Relaxed structures: F-43m LiAlGe(110) on P63/mmc MoSe2(0001)

3 cells of LiAlGe(110) on 8 of MoSe2(0001), with [001] along [1-100]; the film is strained by +4.9% and −3.7% in the plane and +0.4% along its normal. The learned potential PET-MAD placed the film on the substrate, for up to three pairs of terminations. DFT then relaxed up to 6 Å on each side of the interface, with the rest of the substrate held and the rest of the film rigid, and the same atoms of each slab alone.

The interface (33 Al, 33 Ge, 33 Li, 32 Mo and 64 Se atoms), relaxed in r2SCAN+rVV10:
195
Lattice="0 5.733 0 -13.2399 0 0 0 0 61.44" pbc="T T F"
Se -11.58 0.955 6.878
Se -8.27 0.955 6.878
Se -4.96 0.955 6.878
Se -1.65 0.955 6.878
Se -13.235 3.822 6.878
Se -9.925 3.822 6.878
Se -6.615 3.822 6.878
Se -3.305 3.822 6.878
Mo -13.237 1.91 8.532
Mo -9.927 1.91 8.532
Mo -6.617 1.91 8.532
Mo -3.307 1.91 8.532
Mo -11.582 4.777 8.532
Mo -8.272 4.777 8.532
Mo -4.962 4.777 8.532
Mo -1.652 4.777 8.532
Se -11.582 0.954 10.181
Se -8.272 0.954 10.181
Se -4.962 0.954 10.181
Se -1.653 0.954 10.181
Se -13.237 3.821 10.181
Se -9.928 3.821 10.181
Se -6.617 3.821 10.181
Se -3.307 3.821 10.181
Se -9.93 1.911 13.466
Se -6.62 1.911 13.466
Se -3.31 1.911 13.466
Se 0 1.911 13.466
Se -11.585 4.777 13.466
Se -8.275 4.777 13.466
Se -4.965 4.777 13.466
Se -1.655 4.777 13.466
Mo -11.585 0.956 15.125
Mo -8.275 0.956 15.125
Mo -4.965 0.956 15.125
Mo -1.655 0.956 15.125
Mo -9.93 3.822 15.125
Mo -6.62 3.822 15.125
Mo -3.31 3.822 15.125
Mo 0 3.822 15.125
Se -9.93 1.911 16.785
Se -6.62 1.911 16.785
Se -3.31 1.911 16.785
Se 0 1.911 16.785
Se -11.585 4.777 16.785
Se -8.275 4.777 16.785
Se -4.965 4.777 16.785
Se -1.655 4.777 16.785
Se -11.585 0.956 20.029
Se -8.275 0.956 20.029
Se -4.965 0.956 20.029
Se -1.655 0.956 20.029
Se -9.93 3.822 20.029
Se -6.62 3.822 20.029
Se -3.31 3.822 20.029
Se 0 3.822 20.029
Mo -9.93 1.911 21.688
Mo -6.62 1.911 21.688
Mo -3.31 1.911 21.688
Mo 0 1.911 21.688
Mo -11.585 4.777 21.688
Mo -8.275 4.777 21.688
Mo -4.965 4.777 21.688
Mo -1.655 4.777 21.688
Se -11.585 0.956 23.348
Se -8.275 0.956 23.348
Se -4.965 0.956 23.348
Se -1.655 0.956 23.348
Se -9.93 3.822 23.348
Se -6.62 3.822 23.348
Se -3.31 3.822 23.348
Se 0 3.822 23.348
Se -3.309 1.864 26.533
Se -4.972 4.756 26.529
Se -1.645 4.755 26.527
Se -13.228 1.879 26.554
Se -9.928 1.89 26.572
Se -6.63 1.88 26.556
Se -11.577 4.76 26.568
Se -8.279 4.76 26.57
Mo -11.583 0.937 28.232
Mo -8.274 0.938 28.233
Mo -4.964 0.926 28.207
Mo -1.653 0.925 28.205
Mo -9.929 3.797 28.226
Mo -6.609 3.793 28.199
Mo -3.308 3.785 28.156
Mo -0.009 3.792 28.195
Se -4.938 4.737 29.837
Se -1.677 4.736 29.834
Se -9.929 1.898 29.889
Se -6.609 1.895 29.877
Se -3.308 1.891 29.86
Se -0.008 1.894 29.876
Se -11.604 4.743 29.875
Se -8.256 4.743 29.876
Li -3.356 4.43 32.416
Li -12.117 4.435 32.544
Li -7.805 4.436 32.547
Ge -1.121 0.249 33.036
Ge -9.962 0.276 33.02
Ge -5.567 0.253 33.036
Al -3.342 1.363 33.524
Al -12.172 1.385 33.554
Al -7.755 1.386 33.558
Ge -3.343 3.257 35.15
Ge -12.169 3.274 35.172
Ge -7.757 3.276 35.173
Al -9.963 4.684 35.189
Al -5.545 4.669 35.189
Al -1.141 4.667 35.189
Li -9.963 1.833 35.27
Li -5.546 1.82 35.262
Li -1.139 1.819 35.261
Ge -9.963 0.334 37.349
Ge -5.548 0.329 37.348
Ge -1.138 0.329 37.348
Al -12.17 1.764 37.325
Al -7.756 1.765 37.325
Al -3.343 1.762 37.322
Li -3.343 4.645 37.32
Li -12.17 4.655 37.333
Li -7.756 4.655 37.334
Li -9.963 1.796 39.45
Li -5.549 1.796 39.45
Li -1.136 1.796 39.45
Ge -12.17 3.211 39.45
Ge -7.756 3.211 39.45
Ge -3.343 3.211 39.45
Al -9.963 4.636 39.451
Al -5.55 4.636 39.451
Al -1.137 4.636 39.451
Ge -9.963 0.344 41.563
Ge -5.55 0.344 41.563
Ge -1.136 0.344 41.563
Al -12.17 1.77 41.563
Al -7.757 1.77 41.563
Al -3.343 1.77 41.563
Li -12.169 4.662 41.563
Li -7.756 4.662 41.563
Li -3.343 4.662 41.563
Li -9.963 1.796 43.676
Li -5.549 1.796 43.676
Li -1.136 1.796 43.676
Ge -12.17 3.211 43.676
Ge -7.756 3.211 43.676
Ge -3.343 3.211 43.676
Al -9.963 4.636 43.676
Al -5.55 4.636 43.676
Al -1.137 4.636 43.676
Ge -9.963 0.344 45.788
Ge -5.55 0.344 45.788
Ge -1.136 0.344 45.788
Al -12.17 1.77 45.789
Al -7.757 1.77 45.789
Al -3.343 1.77 45.789
Li -12.169 4.662 45.788
Li -7.756 4.662 45.788
Li -3.343 4.662 45.788
Li -9.963 1.796 47.901
Li -5.549 1.796 47.901
Li -1.136 1.796 47.901
Ge -12.17 3.211 47.901
Ge -7.756 3.211 47.901
Ge -3.343 3.211 47.901
Al -9.963 4.636 47.901
Al -5.55 4.636 47.901
Al -1.137 4.636 47.901
Ge -9.963 0.339 49.995
Ge -5.55 0.339 49.995
Ge -1.136 0.339 49.995
Al -12.17 1.764 50.018
Al -7.757 1.764 50.018
Al -3.344 1.764 50.018
Li -12.169 4.664 50.001
Li -7.755 4.664 50.001
Li -3.342 4.664 50.001
Li -9.964 1.819 52.112
Li -5.55 1.819 52.112
Li -1.137 1.819 52.112
Ge -12.169 3.266 52.138
Ge -7.756 3.266 52.138
Ge -3.342 3.266 52.138
Al -9.962 4.699 52.177
Al -5.549 4.699 52.177
Al -1.135 4.699 52.177
Al -12.171 1.348 53.746
Al -7.758 1.348 53.746
Al -3.345 1.348 53.746
Ge -9.966 0.274 54.351
Ge -5.553 0.274 54.351
Ge -1.139 0.274 54.351
Li -12.172 4.421 54.595
Li -7.759 4.421 54.595
Li -3.345 4.421 54.595

The strained slab of F-43m LiAlGe(110) alone (33 Al, 33 Ge and 33 Li atoms), relaxed in r2SCAN+rVV10:
99
Lattice="0 5.733 0 -13.2399 0 0 0 0 35.84" pbc="T T F"
Li -12.165 4.396 6.973
Li -7.76 4.396 6.973
Li -3.344 4.396 6.972
Ge -9.962 0.228 7.232
Ge -5.549 0.225 7.232
Ge -1.136 0.224 7.232
Al -12.17 1.341 7.819
Al -7.755 1.341 7.819
Al -3.342 1.341 7.818
Ge -12.169 3.23 9.446
Ge -7.755 3.23 9.446
Ge -3.342 3.229 9.445
Al -9.962 4.652 9.428
Al -5.549 4.652 9.428
Al -1.135 4.652 9.428
Li -9.962 1.796 9.503
Li -5.549 1.795 9.503
Li -1.136 1.795 9.503
Ge -9.962 0.302 11.592
Ge -5.549 0.302 11.592
Ge -1.135 0.302 11.592
Al -12.168 1.733 11.589
Al -7.755 1.733 11.589
Al -3.342 1.733 11.589
Li -12.168 4.627 11.597
Li -7.755 4.627 11.596
Li -3.342 4.627 11.596
Li -9.961 1.763 13.701
Li -5.548 1.763 13.701
Li -1.135 1.763 13.701
Ge -12.168 3.179 13.701
Ge -7.755 3.179 13.701
Ge -3.342 3.179 13.701
Al -9.962 4.604 13.702
Al -5.549 4.604 13.702
Al -1.135 4.604 13.702
Ge -9.962 0.312 15.814
Ge -5.548 0.312 15.814
Ge -1.135 0.312 15.814
Al -12.169 1.738 15.815
Al -7.755 1.738 15.815
Al -3.342 1.738 15.815
Li -12.168 4.63 15.814
Li -7.755 4.63 15.814
Li -3.341 4.63 15.814
Li -9.961 1.763 17.927
Li -5.548 1.763 17.927
Li -1.135 1.763 17.927
Ge -12.168 3.179 17.927
Ge -7.755 3.179 17.927
Ge -3.342 3.179 17.927
Al -9.962 4.604 17.927
Al -5.549 4.604 17.927
Al -1.135 4.604 17.927
Ge -9.962 0.312 20.039
Ge -5.548 0.312 20.039
Ge -1.135 0.312 20.039
Al -12.169 1.738 20.04
Al -7.755 1.738 20.04
Al -3.342 1.738 20.04
Li -12.168 4.63 20.039
Li -7.755 4.63 20.039
Li -3.341 4.63 20.039
Li -9.961 1.763 22.152
Li -5.548 1.763 22.152
Li -1.135 1.763 22.152
Ge -12.168 3.179 22.152
Ge -7.755 3.179 22.152
Ge -3.342 3.179 22.152
Al -9.962 4.604 22.152
Al -5.549 4.604 22.152
Al -1.135 4.604 22.152
Ge -9.962 0.306 24.246
Ge -5.548 0.306 24.246
Ge -1.135 0.306 24.246
Al -12.169 1.732 24.269
Al -7.756 1.732 24.269
Al -3.342 1.732 24.269
Li -12.167 4.632 24.252
Li -7.754 4.632 24.252
Li -3.341 4.632 24.252
Li -9.962 1.787 26.363
Li -5.549 1.787 26.363
Li -1.136 1.787 26.363
Ge -12.168 3.234 26.389
Ge -7.754 3.234 26.389
Ge -3.341 3.234 26.389
Al -9.961 4.666 26.428
Al -5.547 4.666 26.428
Al -1.134 4.666 26.428
Al -12.17 1.315 27.997
Al -7.757 1.315 27.997
Al -3.344 1.315 27.997
Ge -9.964 0.241 28.602
Ge -5.551 0.241 28.602
Ge -1.138 0.241 28.602
Li -12.171 4.388 28.846
Li -7.758 4.388 28.846
Li -3.344 4.388 28.846
